Relaxed crystal structures

Y2Zn2TaN5 (P1), relaxed in r2SCAN:
{"group": "P1", "cell": {"a": 5.933, "b": 5.914, "c": 26.525, "alpha": 87.88, "beta": 94.27, "gamma": 120}, "sites": [["N", "1a", 0, 0, 0], ["N", "1a", 0.332, 0.6677, 0.0002], ["N", "1a", 0.6642, 0.3319, 0.0002], ["Zn", "1a", 0.3469, -0.0003, 0.0338], ["Zn", "1a", 0.6731, 0.663, 0.0323], ["Zn", "1a", 0.0099, 0.3365, 0.0325], ["N", "1a", 0.3528, -0.0001, 0.1114], ["N", "1a", 0.7136, 0.6795, 0.1073], ["N", "1a", 0.0343, 0.3208, 0.1076], ["Ta", "1a", 0.0351, -0.0006, 0.1256], ["Zn", "1a", 0.374, 0.6587, 0.1237], ["Zn", "1a", 0.7145, 0.3413, 0.1237], ["N", "1a", 0.0761, -0.0033, 0.2014], ["N", "1a", 0.4144, 0.6804, 0.2039], ["N", "1a", 0.7317, 0.322, 0.2038], ["Ta", "1a", 0.4171, 0.0003, 0.2152], ["Zn", "1a", 0.7305, 0.6502, 0.2196], ["Zn", "1a", 0.08, 0.3508, 0.2189], ["N", "1a", 0.4186, 0.0009, 0.2916], ["N", "1a", 0.7788, 0.6842, 0.3032], ["N", "1a", 0.0942, 0.3202, 0.2976], ["Ta", "1a", 0.1051, 0.0059, 0.3127], ["Zn", "1a", 0.427, 0.6607, 0.3123], ["Zn", "1a", 0.7738, 0.332, 0.3123], ["N", "1a", 0.1241, 0.9918, 0.388], ["N", "1a", 0.4678, 0.6584, 0.3929], ["N", "1a", 0.785, 0.3357, 0.3928], ["Zn", "1a", 0.469, -0.0068, 0.4083], ["Ta", "1a", 0.7915, 0.6583, 0.4023], ["Zn", "1a", 0.1284, 0.3337, 0.4071], ["N", "1a", 0.5057, -0.0029, 0.4865], ["N", "1a", 0.8116, 0.6525, 0.4805], ["N", "1a", 0.1576, 0.3443, 0.486], ["Zn", "1a", 0.1841, 0.0145, 0.5145], ["Ta", "1a", 0.4976, 0.6642, 0.5056], ["Ta", "1a", 0.833, 0.3304, 0.5057], ["N", "1a", 0.1915, -0.0033, 0.5847], ["N", "1a", 0.5273, 0.6649, 0.5743], ["N", "1a", 0.8569, 0.3363, 0.5744], ["Y", "1a", 0.5335, -0.0008, 0.6245], ["Y", "1a", 0.8803, 0.6727, 0.6251], ["Y", "1a", 0.2067, 0.3263, 0.6246], ["N", "1a", 0.8914, -0.0003, 0.6794], ["N", "1a", 0.2258, 0.6654, 0.6795], ["N", "1a", 0.5583, 0.3323, 0.6794], ["Y", "1a", 0.2432, -0.0004, 0.7331], ["Y", "1a", 0.5759, 0.6661, 0.7322], ["Y", "1a", 0.9094, 0.3326, 0.7322], ["N", "1a", 0.5939, -0.0005, 0.7868], ["N", "1a", 0.9281, 0.6666, 0.7868], ["N", "1a", 0.261, 0.3323, 0.7868], ["Y", "1a", 0.9451, -0.0004, 0.84], ["Y", "1a", 0.2787, 0.666, 0.84], ["Y", "1a", 0.6123, 0.3332, 0.84], ["N", "1a", 0.2968, -0.0003, 0.8943], ["N", "1a", 0.6302, 0.6664, 0.8942], ["N", "1a", 0.9635, 0.333, 0.8942], ["Y", "1a", 0.6482, -0.0002, 0.9476], ["Y", "1a", 0.9816, 0.6672, 0.9476], ["Y", "1a", 0.314, 0.3323, 0.9476]]}

Y2Zn2TaN5 (P21/m), relaxed in r2SCAN:
{"group": "P2_1/m", "cell": {"a": 8.642, "b": 3.484, "c": 9.151, "beta": 100.2}, "sites": [["Y", "2e", 0.0256, 0.25, 0.1754], ["Y", "2e", 0.6593, 0.25, 0.6104], ["Zn", "2e", 0.1223, 0.25, 0.5313], ["Zn", "2e", 0.5979, 0.25, 0.2863], ["Ta", "2e", 0.3317, 0.25, 0.0103], ["N", "2e", 0.1121, 0.25, 0.9469], ["N", "2e", 0.3248, 0.25, 0.2216], ["N", "2e", 0.3668, 0.25, 0.5863], ["N", "2e", 0.6147, 0.25, 0.0763], ["N", "2e", 0.9274, 0.25, 0.6229]]}

Y2Zn2TaN5 (Cmc21), no spin, relaxed in r2SCAN:
{"group": "Cmc2_1", "cell": {"a": 10.293, "b": 5.938, "c": 26.44}, "sites": [["N", "4a", 0, 0.0005, 0], ["N", "8b", 0.3333, 0.0012, -0.0015], ["Zn", "4a", 0, 0.3386, 0.0299], ["Zn", "8b", 0.33, 0.3318, 0.0301], ["N", "4a", 0, 0.3224, 0.106], ["N", "8b", 0.3391, 0.3391, 0.1068], ["Ta", "4a", 0, 0.0006, 0.1188], ["Zn", "8b", 0.3353, -0.0022, 0.1197], ["N", "4a", 0, 0.9817, 0.1963], ["N", "8b", 0.3253, 0.0059, 0.2007], ["Zn", "4a", 0, 0.3507, 0.2272], ["Ta", "8b", 0.3316, 0.3304, 0.2195], ["N", "4a", 0, 0.3304, 0.298], ["N", "8b", 0.3351, 0.334, 0.2887], ["Y", "4a", 0, 0.0056, 0.3375], ["Y", "8b", 0.3365, 0.9957, 0.3369], ["N", "4a", 0, 0.6658, 0.3932], ["N", "8b", 0.3331, 0.6656, 0.3932], ["Y", "4a", 0, 0.3321, 0.4456], ["Y", "8b", 0.3334, 0.3324, 0.4446]]}

Y2Zn2TaN5 (P21/m), relaxed in r2SCAN+rVV10:
{"group": "P2_1/m", "cell": {"a": 8.613, "b": 3.477, "c": 9.129, "beta": 100.2}, "sites": [["Y", "2e", 0.0255, 0.25, 0.1759], ["Y", "2e", 0.6591, 0.25, 0.6103], ["Zn", "2e", 0.1227, 0.25, 0.5319], ["Zn", "2e", 0.5979, 0.25, 0.2865], ["Ta", "2e", 0.3319, 0.25, 0.0103], ["N", "2e", 0.1118, 0.25, 0.9468], ["N", "2e", 0.3248, 0.25, 0.2219], ["N", "2e", 0.367, 0.25, 0.5865], ["N", "2e", 0.6145, 0.25, 0.0766], ["N", "2e", 0.9274, 0.25, 0.6227]]}

Y2Zn2TaN5 (C2), relaxed in r2SCAN+rVV10:
{"group": "C2", "cell": {"a": 10.838, "b": 3.207, "c": 7.997, "beta": 121.53}, "sites": [["Y", "4c", 0.1647, 0, 0.7485], ["Zn", "4c", 0.1231, 0.4914, 0.3862], ["Ta", "2a", 0, 0.9165, 0], ["N", "2b", 0, 0.4984, 0.5], ["N", "4c", 0.1025, 0.5064, 0.9325], ["N", "4c", 0.1793, 0.9955, 0.2853]]}
